Relaxed point defects in Ag2HgSiSeS3 (Cm)

Each is one defect in a periodic cell, named by the atoms that it adds and removes. Nearby atoms may have rearranged, and its site needn't be the most stable one. Unless it was free, the lattice is the bulk crystal's, which may come from another functional.

Si in place of one Se atom (Ag12Hg6S18Se5Si7), loosely relaxed in r2SCAN:
48
Lattice="8.0007 -3.9468 -5.8013 -8.0823 3.9468 -5.8618 8.0415 7.8936 0.0302" pbc="T T T"
S 2.166 2.106 -10.414
S 6.046 6.247 -10.079
Si 1.827 3.615 -9.016
Si 5.914 8.093 -8.959
Hg 1.593 -0.189 -8.918
Hg 1.937 7.618 -8.757
Si 5.868 0.021 -8.728
Hg 5.762 4.064 -8.574
S 0.048 3.112 -7.777
Si -0.261 0.813 -7.668
S 4.079 0.087 -7.625
S 4.222 7.844 -7.634
S 8.235 4.32 -7.505
Se 3.423 3.949 -7.361
Se -0.333 7.832 -7.45
Se 7.632 0.043 -7.251
Se -4.339 3.864 -7.349
Se 11.67 3.913 -7.269
Ag 8.527 6.66 -6.229
Ag 7.959 2.373 -5.998
Ag -3.719 6.096 -6.03
Ag 3.618 -1.664 -5.946
Ag 4.206 9.581 -5.855
Ag 4.034 1.81 -5.823
Ag 0.054 9.957 -5.819
Ag 8.057 -2.161 -5.71
Ag 4.162 6.113 -5.744
Ag 12.03 1.82 -5.554
Ag -0.064 6.265 -5.435
Ag -0.064 1.339 -5.303
S 5.775 -2.212 -4.608
S 6.186 5.616 -4.354
S 2.124 9.508 -4.392
S 9.817 1.49 -4.299
S 6.037 2.233 -4.309
S -2.079 2.232 -4.17
S -2.077 5.718 -4.163
S 2.051 6.162 -4.205
S 2.105 1.695 -4.132
S 9.913 6.123 -4.142
Hg 5.76 -0.058 -3.182
Si 5.95 3.957 -3.038
Si 1.946 7.922 -2.983
Si 1.946 -0.056 -2.91
Hg 5.905 7.733 -2.873
Hg 1.878 3.93 -2.784
S 0.204 -0.009 -1.676
S 4.283 4.065 -1.726

Si in place of one Se atom (Ag12Hg6S18Se5Si7, charge +2), loosely relaxed in r2SCAN:
48
Lattice="8.0007 -3.9468 -5.8013 -8.0823 3.9468 -5.8618 8.0415 7.8936 0.0302" pbc="T T T"
S 6.163 6.387 -10.125
S 1.579 1.911 -9.985
Si 5.925 8.267 -9.118
Si 1.772 3.769 -8.869
Hg 5.637 4.159 -8.753
Hg 2.045 7.806 -8.577
Si 0.083 1.274 -8.468
S 4.109 0.192 -7.712
S 8.101 3.983 -7.689
Hg 9.408 7.192 -7.722
S -0.057 3.37 -7.639
S 4.457 7.961 -7.578
Se 7.695 0.076 -7.369
Se -0.28 7.715 -7.357
Se 11.575 3.785 -7.313
Se 3.444 3.942 -7.317
Se -4.536 3.891 -7.247
Ag 3.568 -1.697 -6.226
Ag -3.459 6 -6.153
Ag 7.823 -2.123 -5.969
Ag 8.168 2.256 -5.88
Ag 0.212 9.909 -5.87
Ag 4.235 1.783 -5.837
Ag -0.032 5.583 -5.755
Ag 4.253 6.151 -5.782
Ag 8.4 5.358 -5.698
Ag 4.027 9.606 -5.709
Ag 12.173 1.746 -5.563
Ag 0.188 2.534 -5.28
S 5.632 -2.021 -4.7
S 2.068 6.135 -4.406
S -2.036 2.243 -4.26
S 6.147 2.238 -4.297
S 6.217 5.635 -4.294
S 9.972 1.546 -4.226
S 2.197 1.672 -4.208
S -2.011 5.747 -4.224
S 2.036 9.638 -4.166
S 10.115 6.134 -4.123
Hg 5.365 0.093 -3.223
Si 1.895 7.829 -3.102
Si 6.032 3.946 -3.002
Si -2.116 3.978 -3.003
Si 1.846 -0.009 -2.937
Hg 1.947 3.982 -2.897
Hg 5.797 7.847 -2.878
S 4.322 4.027 -1.727
S 8.141 7.818 -1.714

Si in place of one Se atom (Ag12Hg6S18Se5Si7, charge +1, atomic moments summing to 0.6 μB), relaxed in r2SCAN:
48
Lattice="8.0007 -3.9468 -5.8013 -8.0823 3.9468 -5.8618 8.0415 7.8936 0.0302" pbc="T T T"
S 2.121 2.058 -10.336
S 6.062 6.276 -10.048
Si 1.84 3.638 -8.965
Si 5.845 8.112 -8.946
Hg 1.776 -0.089 -8.806
Hg 1.892 7.644 -8.784
Hg 5.771 4.063 -8.573
S 0.026 3.114 -7.782
Si -0.275 0.873 -7.706
S 4.173 0.014 -7.617
S 4.17 7.859 -7.63
S 8.226 4.315 -7.492
Se -0.344 7.851 -7.445
Se 7.667 0.032 -7.303
Se -4.392 3.847 -7.331
Se 3.442 3.933 -7.328
Se 11.665 3.9 -7.259
Ag 8.65 6.7 -6.355
Ag 7.991 2.349 -6.007
Ag -3.781 6.091 -6.024
Ag 3.628 -1.705 -5.902
Ag 4.086 1.78 -5.86
Ag 4.116 9.568 -5.818
Ag 0.047 9.972 -5.829
Ag 8.044 -2.14 -5.736
Ag 4.165 6.138 -5.743
Ag 12.041 1.798 -5.528
Ag -0.073 6.263 -5.455
Ag 0.01 1.4 -5.314
S 5.782 -2.17 -4.574
S 6.191 5.61 -4.38
S 9.818 1.465 -4.298
S 6.058 2.24 -4.327
S 2.07 9.58 -4.33
S -2.068 2.181 -4.233
S -2.089 5.712 -4.197
S 2.049 6.206 -4.228
S 9.853 6.154 -4.178
S 2.16 1.703 -4.142
Hg 5.662 0.01 -3.195
Si 5.952 3.962 -3.052
Si -2.075 3.941 -3.001
Si 1.935 7.938 -2.971
Si 1.915 -0.036 -2.914
Hg 5.873 7.676 -2.859
Hg 1.921 3.979 -2.807
S 0.172 0.008 -1.691
S 4.291 4.064 -1.724
